Relaxed structures: Pn-3m SiC2N4(100) on I4/mmm Ca4Sb2O(001)

1 cell of SiC2N4(100) on 2 of Ca4Sb2O(001), with [001] along [1-10]; the film is strained by −0.3% and −0.3% in the plane and −0.6% along its normal. The learned potential PET-MAD placed the film on the substrate, for up to three pairs of terminations. DFT then relaxed up to 6 Å on each side of the interface, with the rest of the substrate held and the rest of the film rigid, and the same atoms of each slab alone.

The interface (12 C, 24 Ca, 24 N, 6 O, 12 Sb and 6 Si atoms), relaxed in r2SCAN+rVV10:
84
Lattice="4.679 4.679 0 -4.679 4.679 0 0 0 56" pbc="T T F"
Ca 0 0 7.113
Ca 0 4.679 7.113
Sb 2.336 2.341 7.349
Sb 2.336 7.02 7.349
Ca 0.001 2.338 9.64
Ca -2.341 4.676 9.639
O 0 4.677 9.582
Ca 2.338 4.676 9.639
Ca 0.001 7.017 9.64
O 0 9.356 9.582
Sb -2.339 2.34 11.906
Sb 2.339 2.339 11.906
Ca 0 0 12.328
Ca 0 4.679 12.328
Ca -2.339 2.34 15.082
Ca 2.339 2.339 15.082
Sb 0 0 15.504
Sb 0 4.679 15.504
O -2.339 2.34 17.769
Ca 0 2.339 17.769
O 2.339 2.339 17.769
Ca -2.339 4.679 17.769
Ca 2.339 4.679 17.769
Ca 0 7.019 17.769
Sb 0 0 20.033
Sb 0 4.679 20.033
Ca -2.339 2.34 20.455
Ca 2.339 2.339 20.455
Ca 0 0 23.209
Ca 0 4.679 23.209
Sb -2.339 2.34 23.631
Sb 2.339 2.339 23.631
O 0.006 4.685 25.711
Ca 0.004 2.353 25.892
Ca -2.317 4.674 25.905
Ca 2.326 4.679 25.902
Ca 0.009 6.996 25.9
O 0.001 9.337 25.94
Sb -2.272 2.343 28.154
Sb 2.29 2.327 28.204
Ca -0.001 9.317 28.485
Ca 0.022 4.715 28.824
N 0.145 5.911 30.875
C 0.182 7.083 30.938
N 0.183 8.365 30.981
Si -4.135 4.788 32.126
N -2.608 5.214 32.581
N -0.615 0.997 32.896
C -1.766 5.84 33.18
C 2.927 5.891 33.266
N 1.826 6.174 33.644
N -0.936 6.504 33.759
Si 0.486 6.307 34.656
N 0.296 4.93 35.606
N 0.753 7.674 35.6
C 0.52 3.966 36.296
C 0.51 8.629 36.301
N 0.751 2.996 36.981
N -4.406 4.913 36.99
Si 0.512 1.617 37.942
N -0.861 1.859 38.906
N -2.786 6.052 38.894
C -1.822 6.296 39.581
C 2.849 6.306 39.591
N 1.884 6.06 40.276
N -0.865 6.535 40.277
Si 0.512 6.3 41.237
N 0.296 4.93 42.204
N 0.753 7.674 42.197
C 0.52 3.966 42.894
C 0.51 8.629 42.899
N 0.751 2.996 43.578
N -4.406 4.913 43.587
Si 0.474 1.621 44.493
N -0.946 1.869 45.391
N -2.886 6.093 45.533
C -1.796 5.839 45.936
C 2.881 6.063 46.078
N -0.646 5.656 46.286
N 2.017 5.607 46.792
Si 0.561 4.86 47.056
N 0.372 3.518 47.914
C 1.372 2.803 48.386
N -2.458 6.787 48.798

The strained slab of Pn-3m SiC2N4(100) alone (12 C, 24 N and 6 Si atoms), relaxed in r2SCAN+rVV10:
42
Lattice="4.679 4.679 0 -4.679 4.679 0 0 0 32" pbc="T T F"
N -1.208 2.764 7.467
C -2.284 3.218 7.563
N -3.511 3.619 7.696
Si -4.132 4.839 8.532
N 3.622 4.78 8.908
C 2.707 5.403 9.408
N -3.24 5.967 9.39
C -2.073 6.142 9.701
N 1.773 5.96 9.904
N -0.96 6.407 10.053
Si 0.46 6.169 10.931
N 0.283 4.795 11.882
N 0.741 7.539 11.875
C 0.508 3.831 12.572
C 0.498 8.494 12.577
N 0.739 2.861 13.257
N -4.418 4.778 13.265
Si 0.5 1.481 14.217
N -0.873 1.724 15.181
N -2.799 5.917 15.169
C -1.834 6.161 15.856
C 2.837 6.171 15.866
N 1.872 5.925 16.552
N -0.877 6.399 16.552
Si 0.5 6.164 17.513
N 0.283 4.795 18.479
N 0.741 7.539 18.473
C 0.508 3.831 19.169
C 0.498 8.494 19.174
N 0.739 2.861 19.854
N -4.418 4.778 19.862
Si 0.462 1.486 20.769
N -0.959 1.734 21.666
N -2.898 5.958 21.808
C -1.808 5.704 22.212
C 2.869 5.928 22.354
N -0.658 5.521 22.561
N 2.005 5.472 23.068
Si 0.548 4.725 23.331
N 0.36 3.383 24.19
C 1.359 2.667 24.661
N -2.47 6.652 25.074
